Relaxed surfaces of Sc4In2O (I4/mmm)

Miller indices refer to the conventional cell with roughly a = 4.4 Å, c = 15.3 Å. A slab's termination, or an adsorbate's site, needn't be the most stable one. Unless it was free, the lattice is the bulk crystal's, which may come from another functional.

A (001) slab (2 In, 1 O and 4 Sc atoms), relaxed in RPBE:
7
Lattice="4.3887 0 0 0 4.3887 0 0 0 19.9029" pbc="T T F"
Sc 0 0 7.61
In 2.194 2.194 7.708
O 0 0 9.951
Sc 2.194 0 9.951
Sc 0 2.194 9.951
In 2.194 2.194 12.195
Sc 0 0 12.293

A (001) slab with H added as an adsorbate (1 H, 4 In, 2 O and 8 Sc atoms), relaxed in RPBE with the first 10 atoms held:
15
Lattice="4.3887 4.3887 0 -4.3887 4.3887 0 0 0 19.9029" pbc="T T F"
Sc 0 0 6.36
Sc 0 4.389 6.36
In -2.194 2.194 6.458
In 2.194 2.194 6.458
O 0 0 8.701
Sc 0 2.194 8.701
Sc -2.194 4.389 8.701
O 0 4.389 8.701
Sc 2.194 4.389 8.701
Sc 0 6.583 8.701
In 2.221 2.221 10.893
In -2.174 2.215 10.971
Sc 0.001 4.39 10.993
Sc 0.104 0.104 11.118
H 1.288 1.288 12.337

A (001) slab with H added as an adsorbate (1 H, 4 In, 2 O and 8 Sc atoms), relaxed in RPBE with the first 10 atoms held:
15
Lattice="4.3887 4.3887 0 -4.3887 4.3887 0 0 0 19.9029" pbc="T T F"
Sc 0 0 6.36
Sc 0 4.389 6.36
In -2.194 2.194 6.458
In 2.194 2.194 6.458
O 0 0 8.701
Sc 0 2.194 8.701
Sc -2.194 4.389 8.701
O 0 4.389 8.701
Sc 2.194 4.389 8.701
Sc 0 6.583 8.701
H -0.004 2.194 10.705
Sc 0.001 0.138 11.062
Sc 0.001 4.251 11.062
In -2.009 6.583 11.069
In 2.013 6.583 11.067

A (001) slab with H added as an adsorbate (1 H, 4 In, 2 O and 8 Sc atoms), relaxed in RPBE with the first 10 atoms held:
15
Lattice="4.3887 4.3887 0 -4.3887 4.3887 0 0 0 19.9029" pbc="T T F"
Sc 0 0 6.36
Sc 0 4.389 6.36
In -2.194 2.194 6.458
In 2.194 2.194 6.458
O 0 0 8.701
Sc 0 2.194 8.701
Sc -2.194 4.389 8.701
O 0 4.389 8.701
Sc 2.194 4.389 8.701
Sc 0 6.583 8.701
In -2.04 6.583 10.918
In 2.121 6.583 10.972
Sc 0.045 0.228 11.107
Sc 0.045 4.161 11.107
H 0.626 2.194 12.079

A (001) slab with OH added as an adsorbate (1 H, 4 In, 3 O and 8 Sc atoms), relaxed in RPBE with the first 10 atoms held:
16
Lattice="4.3887 4.3887 0 -4.3887 4.3887 0 0 0 19.9029" pbc="T T F"
Sc 0 0 6.36
Sc 0 4.389 6.36
In -2.194 2.194 6.458
In 2.194 2.194 6.458
O 0 0 8.701
Sc 0 2.194 8.701
Sc -2.194 4.389 8.701
O 0 4.389 8.701
Sc 2.194 4.389 8.701
Sc 0 6.583 8.701
In -2.194 2.195 10.87
In 2.194 2.195 10.87
Sc 0 4.389 11.005
Sc 0 0.001 11.49
O 0 0.004 13.351
H 0 0.016 14.313

A (001) slab with OH added as an adsorbate (1 H, 4 In, 3 O and 8 Sc atoms), relaxed in RPBE with the first 10 atoms held:
16
Lattice="4.3887 4.3887 0 -4.3887 4.3887 0 0 0 19.9029" pbc="T T F"
Sc 0 0 6.36
Sc 0 4.389 6.36
In -2.194 2.194 6.458
In 2.194 2.194 6.458
O 0 0 8.701
Sc 0 2.194 8.701
Sc -2.194 4.389 8.701
O 0 4.389 8.701
Sc 2.194 4.389 8.701
Sc 0 6.583 8.701
In 2.194 2.459 10.879
In 2.194 6.337 10.865
Sc -3.907 4.381 11.437
Sc -0.481 4.381 11.437
O -2.194 4.421 12.83
H -2.194 5.232 13.373

A (001) slab (4 In, 2 O and 8 Sc atoms), relaxed in RPBE with the first 10 atoms held:
14
Lattice="4.3887 4.3887 0 -4.3887 4.3887 0 0 0 19.9029" pbc="T T F"
Sc 0 0 6.36
Sc 0 4.389 6.36
In -2.194 2.194 6.458
In 2.194 2.194 6.458
O 0 0 8.701
Sc 0 2.194 8.701
Sc -2.194 4.389 8.701
O 0 4.389 8.701
Sc 2.194 4.389 8.701
Sc 0 6.583 8.701
Sc 0 0.001 11.048
In -2.194 2.195 10.954
In 2.194 2.195 10.954
Sc 0 4.389 11.044

A (001) slab (4 In, 2 O and 8 Sc atoms), relaxed in r2SCAN:
14
Lattice="4.3291 0 0 0 4.3291 0 0 0 27.4592" pbc="T T F"
Sc 0 0 7.566
In 2.165 2.165 7.706
O 0 0 9.88
Sc 2.165 0 9.898
Sc 0 2.165 9.898
In 2.165 2.165 12.064
Sc 0 0 12.365
Sc 2.165 2.165 15.094
In 0 0 15.395
Sc 2.165 0 17.562
Sc 0 2.165 17.562
O 2.165 2.165 17.579
In 0 0 19.753
Sc 2.165 2.165 19.893
